Relaxed structures from a DFT study of Ni on Ru's site at the intrinsic stacking fault on (111) in Ru (Fm-3m)

They can include metastable forms and reference structures, such as a clean host or a free molecule. Learned potentials proposed many of the starting structures, and made any amorphous part.

A guest at one site (NiRu131), relaxed in r2SCAN:
132
Lattice="8.0305 -4.6364 0 0 9.2729 0 0 0 23.9451" pbc="T T T"
Ru 6.692 -2.318 0.046
Ru 0.001 0.001 0.046
Ru 2.676 0.001 0.046
Ru 5.355 0 0.044
Ru 8.03 0.001 0.044
Ru 1.338 2.317 0.046
Ru 4.015 2.318 0.046
Ru 6.692 2.317 0.044
Ru 2.678 4.637 0.044
Ru 5.353 4.637 0.044
Ru 1.338 6.955 0.046
Ru 4.016 6.954 0.044
Ru 5.356 -3.089 2.229
Ru 8.029 -3.09 2.229
Ru 4.016 -0.773 2.236
Ru 6.692 -0.775 2.229
Ru 2.678 1.546 2.229
Ru 5.352 1.547 2.229
Ru 1.338 3.865 2.236
Ru 4.016 3.861 2.229
Ru 6.691 3.863 2.236
Ru 0.002 6.183 2.229
Ru 2.674 6.183 2.229
Ru 1.338 8.499 2.229
Ru 2.678 -1.546 4.423
Ru 5.348 -1.542 4.416
Ru 1.338 0.773 4.419
Ru 4.017 0.772 4.423
Ru 6.692 0.773 4.428
Ru 0 3.092 4.423
Ru 2.677 3.092 4.423
Ru 5.359 3.094 4.416
Ru 8.029 3.09 4.423
Ru 1.338 5.403 4.416
Ru 4.015 5.409 4.428
Ru 6.691 5.409 4.423
Ru 4.02 -2.321 6.594
Ru 6.704 -2.325 6.621
Ru 0.001 0.001 6.59
Ru 2.676 0.001 6.59
Ru 5.358 -0.002 6.594
Ru 1.338 2.317 6.59
Ru 4.003 2.311 6.621
Ru 6.688 2.315 6.594
Ru 0 4.642 6.594
Ru 2.677 4.642 6.594
Ru 5.349 4.634 6.594
Ru 1.338 6.969 6.621
Ru 5.357 -3.09 8.802
Ru 8.028 -3.09 8.79
Ru 4.015 -0.773 8.808
Ru 6.693 -0.776 8.802
Ru 2.679 1.547 8.79
Ru 5.35 1.547 8.802
Ru 1.338 3.864 8.808
Ru 4.015 3.86 8.802
Ru 6.692 3.864 8.808
Ru 0.003 6.184 8.802
Ru 2.674 6.184 8.802
Ru 1.338 8.497 8.79
Ni 1.338 0.773 10.946
Ru 6.709 -3.865 10.963
Ru 2.67 -1.53 10.963
Ru 5.354 -1.545 10.962
Ru 3.999 0.771 10.963
Ru 6.692 0.773 10.964
Ru 0.009 3.077 10.963
Ru 2.667 3.077 10.963
Ru 5.354 3.091 10.962
Ru 1.338 5.409 10.962
Ru 4.015 5.409 10.964
Ru 0.007 7.742 10.963
Ru 5.354 -3.091 13.067
Ru 4.014 -0.772 13.066
Ru 6.692 -0.773 13.067
Ru 1.338 -0.749 13.076
Ru 0.021 1.533 13.076
Ru 2.656 1.533 13.076
Ru 5.354 1.545 13.067
Ru 1.338 3.862 13.066
Ru 4.015 3.864 13.067
Ru 6.693 3.864 13.066
Ru 0 6.182 13.067
Ru 2.677 6.182 13.067
Ru 6.691 -3.851 15.227
Ru 8.02 -1.551 15.227
Ru 5.359 -1.548 15.228
Ru 1.338 0.773 15.238
Ru 4.016 0.785 15.227
Ru 6.692 0.773 15.231
Ru 2.688 3.085 15.227
Ru 5.349 3.088 15.228
Ru 1.338 5.415 15.228
Ru 4.015 5.409 15.231
Ru 0.01 7.721 15.227
Ru 2.666 7.721 15.227
Ru 4.014 -2.315 17.437
Ru 6.693 -2.319 17.434
Ru 2.684 -0.004 17.441
Ru 5.35 -0.001 17.437
Ru 1.338 2.326 17.441
Ru 4.014 2.318 17.434
Ru 6.693 2.322 17.437
Ru 0.003 4.634 17.437
Ru 2.674 4.634 17.437
Ru 5.357 4.636 17.437
Ru 8.024 4.632 17.441
Ru 1.338 6.956 17.434
Ru 1.338 -0.771 19.612
Ru 4.016 -0.773 19.612
Ru 6.693 -0.772 19.613
Ru 0.002 1.545 19.612
Ru 2.675 1.545 19.612
Ru 5.354 1.544 19.613
Ru 8.029 1.545 19.613
Ru 1.338 3.864 19.612
Ru 4.015 3.865 19.613
Ru 6.692 3.863 19.612
Ru 2.678 6.182 19.613
Ru 5.353 6.181 19.613
Ru 6.692 -3.864 21.803
Ru 2.677 -1.546 21.803
Ru 5.354 -1.545 21.805
Ru 1.338 0.773 21.803
Ru 4.016 0.773 21.803
Ru 6.692 0.773 21.803
Ru 0 3.091 21.803
Ru 2.677 3.091 21.803
Ru 5.354 3.091 21.805
Ru 1.338 5.409 21.805
Ru 4.015 5.409 21.803
Ru 0 7.727 21.803

A guest at one site (NiRu131), relaxed in r2SCAN:
132
Lattice="8.0305 -4.6364 0 0 9.2729 0 0 0 23.9451" pbc="T T T"
Ru 4.014 -2.318 0.044
Ru 6.693 -2.317 0.044
Ru -0.001 0 0.05
Ru 2.677 -0.001 0.045
Ru 5.354 0 0.05
Ru 1.338 2.319 0.045
Ru 4.016 2.319 0.045
Ru 6.691 2.319 0.044
Ru 0 4.635 0.044
Ru 2.677 4.637 0.05
Ru 5.354 4.635 0.044
Ru 1.34 6.955 0.044
Ru 5.354 -3.091 2.237
Ru 1.337 -0.772 2.234
Ru 4.017 -0.772 2.234
Ru 6.69 -0.771 2.227
Ru 0 1.544 2.234
Ru 2.677 1.545 2.231
Ru 5.353 1.544 2.234
Ru 1.34 3.864 2.234
Ru 4.014 3.864 2.234
Ru 6.695 3.865 2.227
Ru 0 6.182 2.237
Ru 2.677 6.179 2.227
Ru 2.677 -1.534 4.442
Ru 5.358 -1.549 4.419
Ru 1.34 0.774 4.422
Ru 4.013 0.774 4.422
Ru 6.697 0.771 4.419
Ru 0.01 3.085 4.442
Ru 2.677 3.089 4.422
Ru 5.344 3.085 4.442
Ru 8.026 3.087 4.419
Ru 1.337 5.415 4.419
Ru 4.016 5.415 4.419
Ru 6.687 5.407 4.419
Ru 4.015 -2.316 6.592
Ru 6.694 -2.319 6.592
Ru 0.004 0.002 6.604
Ru 2.677 0.007 6.604
Ru 5.35 0.002 6.604
Ru 1.344 2.315 6.604
Ru 4.009 2.315 6.604
Ru 6.69 2.317 6.592
Ru 0.002 4.635 6.592
Ru 2.677 4.632 6.604
Ru 5.352 4.635 6.592
Ru 1.338 6.957 6.592
Ru 5.354 -3.091 8.806
Ru 8.029 -3.095 8.797
Ru 4.02 -0.772 8.797
Ru 6.689 -0.771 8.798
Ni 2.677 1.545 8.789
Ru 5.355 1.541 8.797
Ru 1.342 3.867 8.797
Ru 4.012 3.867 8.797
Ru 6.695 3.865 8.798
Ru 0 6.182 8.806
Ru 2.677 6.179 8.798
Ru 1.334 8.501 8.797
Ru 6.691 -3.864 10.962
Ru 2.677 -1.54 10.959
Ru 5.354 -1.546 10.962
Ru 1.354 0.782 10.952
Ru 4 0.782 10.952
Ru 6.693 0.773 10.962
Ru 0.005 3.088 10.959
Ru 2.677 3.073 10.952
Ru 5.349 3.088 10.959
Ru 1.338 5.41 10.962
Ru 4.016 5.41 10.962
Ru -0.001 7.727 10.962
Ru 5.354 -3.091 13.069
Ru 1.337 -0.769 13.066
Ru 4.017 -0.769 13.066
Ru 6.693 -0.773 13.062
Ru 0.003 1.542 13.066
Ru 2.677 1.545 13.072
Ru 5.351 1.542 13.066
Ru 1.343 3.863 13.066
Ru 4.011 3.863 13.066
Ru 6.691 3.863 13.062
Ru 0 6.182 13.069
Ru 2.677 6.183 13.062
Ru 6.692 -3.864 15.231
Ru 2.677 -1.542 15.22
Ru 5.354 -1.546 15.231
Ru 1.337 0.772 15.232
Ru 4.017 0.772 15.232
Ru 6.692 0.773 15.231
Ru 0.003 3.089 15.22
Ru 2.677 3.093 15.232
Ru 5.35 3.089 15.22
Ru 1.338 5.409 15.231
Ru 4.015 5.409 15.231
Ru 0 7.727 15.231
Ru 4.015 -2.318 17.438
Ru 6.693 -2.319 17.438
Ru 2.677 0.001 17.439
Ru 5.355 -0.001 17.44
Ru 1.339 2.318 17.439
Ru 4.014 2.318 17.439
Ru 6.691 2.318 17.438
Ru 0.001 4.636 17.438
Ru 2.677 4.638 17.44
Ru 5.353 4.636 17.438
Ru 8.029 4.635 17.44
Ru 1.338 6.955 17.438
Ru 5.354 -3.091 19.61
Ru 1.339 -0.773 19.613
Ru 4.014 -0.773 19.613
Ru 6.693 -0.773 19.614
Ru 0 1.546 19.613
Ru 2.677 1.545 19.613
Ru 5.354 1.546 19.613
Ru 1.338 3.863 19.613
Ru 4.016 3.863 19.613
Ru 6.692 3.863 19.614
Ru 0 6.182 19.61
Ru 2.677 6.183 19.614
Ru 6.692 -3.864 21.804
Ru 2.677 -1.546 21.806
Ru 5.354 -1.546 21.804
Ru 1.338 0.773 21.806
Ru 4.015 0.773 21.806
Ru 6.692 0.773 21.804
Ru 0 3.091 21.806
Ru 2.677 3.091 21.806
Ru 5.354 3.091 21.806
Ru 1.338 5.409 21.804
Ru 4.015 5.409 21.804
Ru 0 7.727 21.804

A guest at one site (NiRu131), relaxed in r2SCAN:
132
Lattice="8.0305 -4.6364 0 0 9.2729 0 0 0 23.9451" pbc="T T T"
Ru 4.013 -2.317 0.042
Ru 6.693 -2.318 0.049
Ru 0 0 0.045
Ru 2.677 -0.001 0.049
Ru 1.337 2.319 0.049
Ru 4.018 2.32 0.042
Ru 6.691 2.319 0.049
Ru 0 4.633 0.042
Ru 5.354 4.635 0.049
Ru 1.339 6.956 0.049
Ru 5.354 0 0.051
Ru 2.677 4.636 0.051
Ru 1.337 -0.772 2.232
Ru 4.022 -0.775 2.229
Ru 6.691 -0.766 2.229
Ru 0 1.544 2.232
Ru 5.349 1.541 2.229
Ru 1.34 3.87 2.229
Ru 4.009 3.862 2.229
Ru 6.694 3.865 2.232
Ru 2.682 6.178 2.229
Ru 5.365 -3.097 2.251
Ru 2.666 1.539 2.251
Ru 0 6.195 2.251
Ru 6.697 -3.867 4.427
Ru 2.673 -1.543 4.429
Ru 5.356 -1.546 4.419
Ru 1.333 0.77 4.427
Ru 4.014 0.771 4.419
Ru 6.691 0.775 4.419
Ru 0 3.086 4.429
Ru 2.675 3.09 4.419
Ru 5.358 3.093 4.429
Ru 1.339 5.411 4.419
Ru 4.017 5.408 4.419
Ru 0 7.733 4.427
Ru 4.015 -2.318 6.593
Ru 6.692 -2.32 6.593
Ni 0 0 6.603
Ru 2.675 0.001 6.593
Ru 5.354 0 6.592
Ru 1.339 2.316 6.593
Ru 4.016 2.319 6.593
Ru 6.694 2.319 6.593
Ru 0 4.636 6.593
Ru 2.677 4.636 6.592
Ru 5.356 4.638 6.593
Ru 1.336 6.956 6.593
Ru 5.358 -3.094 8.794
Ru 1.337 -0.772 8.79
Ru 4.014 -0.77 8.8
Ru 6.691 -0.775 8.8
Ru 0 1.544 8.79
Ru 2.672 1.543 8.794
Ru 5.357 1.546 8.8
Ru 1.34 3.861 8.8
Ru 4.017 3.866 8.8
Ru 6.693 3.864 8.79
Ru 0 6.187 8.794
Ru 2.674 6.182 8.8
Ru 2.671 -1.542 10.947
Ru 0 3.084 10.947
Ru 5.359 3.094 10.947
Ru 6.694 -3.865 10.957
Ru 5.351 -1.546 10.961
Ru 1.337 0.772 10.957
Ru 4.017 0.775 10.961
Ru 6.694 0.77 10.961
Ru 2.68 3.091 10.961
Ru 1.337 5.407 10.961
Ru 4.014 5.412 10.961
Ru 0 7.729 10.957
Ru 5.354 -3.091 13.066
Ru 1.339 -0.773 13.066
Ru 4.014 -0.773 13.066
Ru 6.693 -0.774 13.066
Ru 0 1.546 13.066
Ru 2.676 1.545 13.066
Ru 5.355 1.547 13.066
Ru 1.338 3.862 13.066
Ru 4.017 3.864 13.066
Ru 6.692 3.864 13.066
Ru 0 6.182 13.066
Ru 2.676 6.183 13.066
Ru 6.695 -3.865 15.231
Ru 2.677 -1.545 15.23
Ru 5.352 -1.543 15.233
Ru 1.336 0.771 15.231
Ru 4.018 0.773 15.233
Ru 6.691 0.771 15.233
Ru 0 3.091 15.23
Ru 2.678 3.093 15.233
Ru 5.354 3.091 15.23
Ru 1.34 5.407 15.233
Ru 4.013 5.409 15.233
Ru 0 7.73 15.231
Ru 4.015 -2.318 17.439
Ru 6.691 -2.319 17.439
Ru 0 0 17.44
Ru 2.676 0.001 17.439
Ru 5.354 0 17.438
Ru 1.339 2.317 17.439
Ru 4.015 2.318 17.439
Ru 6.693 2.318 17.439
Ru 0 4.636 17.439
Ru 2.677 4.636 17.438
Ru 5.354 4.638 17.439
Ru 1.337 6.954 17.439
Ru 5.353 -3.091 19.614
Ru 1.338 -0.773 19.615
Ru 4.016 -0.773 19.614
Ru 6.692 -0.773 19.614
Ru 0 1.545 19.615
Ru 2.677 1.546 19.614
Ru 5.354 1.545 19.614
Ru 1.339 3.864 19.614
Ru 4.015 3.864 19.614
Ru 6.692 3.864 19.615
Ru 0 6.181 19.614
Ru 2.677 6.182 19.614
Ru 6.692 -3.864 21.805
Ru 2.678 -1.546 21.81
Ru 5.354 -1.547 21.805
Ru 1.339 0.773 21.805
Ru 4.014 0.773 21.805
Ru 6.693 0.773 21.805
Ru 0 3.092 21.81
Ru 2.677 3.09 21.805
Ru 5.352 3.09 21.81
Ru 1.337 5.41 21.805
Ru 4.016 5.41 21.805
Ru 0 7.727 21.805

A guest at one site (NiRu131), relaxed in r2SCAN:
132
Lattice="8.0305 -4.6364 0 0 9.2729 0 0 0 23.9451" pbc="T T T"
Ru 4.016 -2.316 0.044
Ru 6.694 -2.32 0.044
Ru 6.691 2.316 0.044
Ru 0.003 4.636 0.044
Ru 5.351 4.636 0.044
Ru 1.338 6.957 0.044
Ru 0.004 0.002 0.051
Ru 2.677 0.004 0.053
Ru 5.35 0.002 0.051
Ru 1.342 2.316 0.053
Ru 4.012 2.316 0.053
Ru 2.677 4.632 0.051
Ru 5.354 -3.091 2.23
Ru 1.34 -0.77 2.228
Ru 4.014 -0.77 2.228
Ru 6.692 -0.773 2.228
Ru 0.003 1.545 2.228
Ni 2.677 1.545 2.23
Ru 5.35 1.545 2.228
Ru 1.34 3.861 2.228
Ru 4.013 3.861 2.228
Ru 6.692 3.864 2.228
Ru 0 6.182 2.23
Ru 2.677 6.182 2.228
Ru 6.693 -3.861 4.42
Ru 2.677 -1.54 4.412
Ru 5.351 -1.546 4.42
Ru 1.341 0.774 4.411
Ru 4.012 0.774 4.411
Ru 6.692 0.775 4.42
Ru 0.004 3.088 4.412
Ru 2.677 3.088 4.411
Ru 5.349 3.088 4.412
Ru 1.337 5.408 4.42
Ru 4.017 5.408 4.42
Ru 0.002 7.727 4.42
Ru 6.688 -2.314 6.592
Ru 0.01 0.006 6.573
Ru 2.677 0.001 6.589
Ru 5.343 0.006 6.573
Ru 8.025 0.001 6.592
Ru 1.339 2.318 6.589
Ru 4.014 2.318 6.589
Ru 6.696 2.322 6.592
Ru 2.677 4.624 6.573
Ru 5.359 4.638 6.592
Ru 1.34 6.949 6.592
Ru 4.014 6.949 6.592
Ru 5.354 -3.091 8.792
Ru 1.34 -0.773 8.795
Ru 4.014 -0.773 8.795
Ru 6.695 -0.774 8.801
Ru 0 1.547 8.795
Ru 2.677 1.545 8.799
Ru 5.353 1.547 8.795
Ru 1.338 3.863 8.795
Ru 4.016 3.863 8.795
Ru 6.689 3.862 8.801
Ru 0 6.182 8.792
Ru 2.677 6.185 8.801
Ru 6.692 -3.864 10.962
Ru 5.354 -1.546 10.962
Ru 8.029 -1.545 10.958
Ru 1.338 0.773 10.961
Ru 4.015 0.773 10.961
Ru 6.692 0.773 10.962
Ru 2.677 3.091 10.961
Ru 5.355 3.092 10.958
Ru 1.338 5.41 10.962
Ru 4.015 5.41 10.962
Ru 0 7.727 10.962
Ru 2.677 7.726 10.958
Ru 5.354 -3.091 13.07
Ru 1.339 -0.773 13.069
Ru 4.015 -0.773 13.069
Ru 6.692 -0.773 13.071
Ru 0 1.546 13.069
Ru 2.677 1.545 13.069
Ru 5.353 1.546 13.069
Ru 1.338 3.863 13.069
Ru 4.015 3.863 13.069
Ru 6.692 3.864 13.071
Ru 0 6.182 13.07
Ru 2.677 6.182 13.071
Ru 6.692 -3.864 15.234
Ru 2.677 -1.546 15.235
Ru 5.354 -1.546 15.234
Ru 1.338 0.773 15.235
Ru 4.015 0.773 15.235
Ru 6.692 0.773 15.234
Ru 0 3.091 15.235
Ru 2.677 3.091 15.235
Ru 5.354 3.091 15.235
Ru 1.338 5.409 15.234
Ru 4.015 5.409 15.234
Ru 0 7.727 15.234
Ru 4.015 -2.318 17.441
Ru 6.692 -2.318 17.441
Ru -0.001 0 17.446
Ru 2.677 0 17.441
Ru 5.354 0 17.446
Ru 1.338 2.318 17.441
Ru 4.015 2.318 17.441
Ru 6.692 2.319 17.441
Ru 0 4.636 17.441
Ru 2.677 4.637 17.446
Ru 5.354 4.636 17.441
Ru 1.339 6.955 17.441
Ru 5.354 -3.091 19.621
Ru 1.338 -0.772 19.619
Ru 4.015 -0.772 19.619
Ru 6.69 -0.772 19.612
Ru 0.001 1.545 19.619
Ru 2.677 1.545 19.615
Ru 5.353 1.545 19.619
Ru 1.339 3.864 19.619
Ru 4.015 3.864 19.619
Ru 6.694 3.865 19.612
Ru 0 6.182 19.621
Ru 2.677 6.18 19.612
Ru 2.677 -1.532 21.825
Ru 5.359 -1.549 21.805
Ru 1.34 0.774 21.808
Ru 4.014 0.774 21.808
Ru 6.698 0.77 21.805
Ru 0.011 3.084 21.825
Ru 2.677 3.089 21.808
Ru 5.342 3.084 21.825
Ru 8.025 3.087 21.805
Ru 1.338 5.416 21.805
Ru 4.016 5.416 21.805
Ru 6.686 5.406 21.805

A guest at one site (NiRu131), relaxed in r2SCAN:
132
Lattice="8.0305 -4.6364 0 0 9.2729 0 0 0 23.9451" pbc="T T T"
Ru 4.015 -2.318 0.044
Ru 6.694 -2.321 0.044
Ni 0 0 0.044
Ru 2.674 0 0.044
Ru 5.354 0 0.044
Ru 1.337 2.315 0.044
Ru 4.015 2.318 0.044
Ru 6.694 2.321 0.044
Ru 0 4.636 0.044
Ru 2.677 4.636 0.044
Ru 5.357 4.636 0.044
Ru 1.337 6.958 0.044
Ru 5.357 -3.093 2.222
Ru 1.335 -0.771 2.22
Ru 4.013 -0.771 2.23
Ru 6.691 -0.776 2.23
Ru 0 1.542 2.22
Ru 2.673 1.543 2.222
Ru 5.356 1.546 2.23
Ru 1.339 3.861 2.23
Ru 4.017 3.866 2.23
Ru 6.695 3.866 2.22
Ru 0 6.186 2.222
Ru 2.674 6.183 2.23
Ru 6.693 -3.864 4.416
Ru 2.666 -1.539 4.4
Ru 5.348 -1.542 4.419
Ru 1.337 0.772 4.416
Ru 4.021 0.776 4.419
Ru 6.692 0.767 4.419
Ru 0 3.078 4.4
Ru 2.682 3.094 4.419
Ru 5.365 3.097 4.4
Ru 1.338 5.403 4.419
Ru 4.01 5.412 4.419
Ru 0 7.729 4.416
Ru 4.016 -2.318 6.594
Ru 6.692 -2.318 6.588
Ru 0 0 6.591
Ru 2.677 0 6.588
Ru 5.354 0 6.586
Ru 1.338 2.318 6.588
Ru 4.015 2.318 6.594
Ru 6.692 2.318 6.588
Ru 0 4.637 6.594
Ru 2.677 4.636 6.586
Ru 5.354 4.636 6.588
Ru 1.338 6.955 6.588
Ru 5.353 -3.091 8.795
Ru 1.339 -0.773 8.799
Ru 4.015 -0.774 8.799
Ru 6.693 -0.773 8.799
Ru 0 1.546 8.799
Ru 2.678 1.546 8.795
Ru 5.353 1.546 8.799
Ru 1.337 3.864 8.799
Ru 4.016 3.863 8.799
Ru 6.692 3.864 8.799
Ru 0 6.181 8.795
Ru 2.677 6.183 8.799
Ru 6.692 -3.863 10.961
Ru 2.677 -1.545 10.961
Ru 5.354 -1.546 10.963
Ru 1.339 0.773 10.961
Ru 4.015 0.773 10.963
Ru 6.693 0.773 10.963
Ru 0 3.091 10.961
Ru 2.677 3.09 10.963
Ru 5.354 3.091 10.961
Ru 1.338 5.41 10.963
Ru 4.016 5.409 10.963
Ru 0 7.727 10.961
Ru 5.354 -3.091 13.073
Ru 1.339 -0.773 13.072
Ru 4.015 -0.773 13.071
Ru 6.693 -0.773 13.071
Ru 0 1.546 13.072
Ru 2.677 1.545 13.073
Ru 5.354 1.546 13.071
Ru 1.338 3.863 13.071
Ru 4.016 3.864 13.071
Ru 6.692 3.863 13.072
Ru 0 6.182 13.073
Ru 2.677 6.182 13.071
Ru 6.692 -3.864 15.235
Ru 2.678 -1.546 15.239
Ru 5.353 -1.546 15.234
Ru 1.339 0.773 15.235
Ru 4.015 0.774 15.234
Ru 6.693 0.773 15.234
Ru 0 3.092 15.239
Ru 2.677 3.09 15.234
Ru 5.353 3.091 15.239
Ru 1.337 5.409 15.234
Ru 4.016 5.41 15.234
Ru 0 7.727 15.235
Ru 4.015 -2.318 17.439
Ru 6.692 -2.318 17.446
Ru 0 0 17.442
Ru 2.677 0 17.446
Ru 5.354 0 17.447
Ru 1.338 2.318 17.446
Ru 4.016 2.318 17.439
Ru 6.692 2.318 17.446
Ru 0 4.636 17.439
Ru 2.677 4.636 17.447
Ru 5.354 4.636 17.446
Ru 1.338 6.955 17.446
Ru 5.365 -3.097 19.633
Ru 1.337 -0.772 19.618
Ru 4.021 -0.776 19.615
Ru 6.692 -0.767 19.615
Ru 0 1.544 19.618
Ru 2.666 1.539 19.633
Ru 5.348 1.542 19.615
Ru 1.338 3.87 19.615
Ru 4.01 3.861 19.615
Ru 6.693 3.864 19.618
Ru 0 6.195 19.633
Ru 2.682 6.179 19.615
Ru 6.695 -3.866 21.814
Ru 2.673 -1.543 21.811
Ru 5.356 -1.546 21.804
Ru 1.335 0.771 21.814
Ru 4.013 0.771 21.804
Ru 6.691 0.776 21.804
Ru 0 3.087 21.811
Ru 2.674 3.09 21.804
Ru 5.357 3.093 21.811
Ru 1.339 5.412 21.804
Ru 4.017 5.407 21.804
Ru 0 7.731 21.814
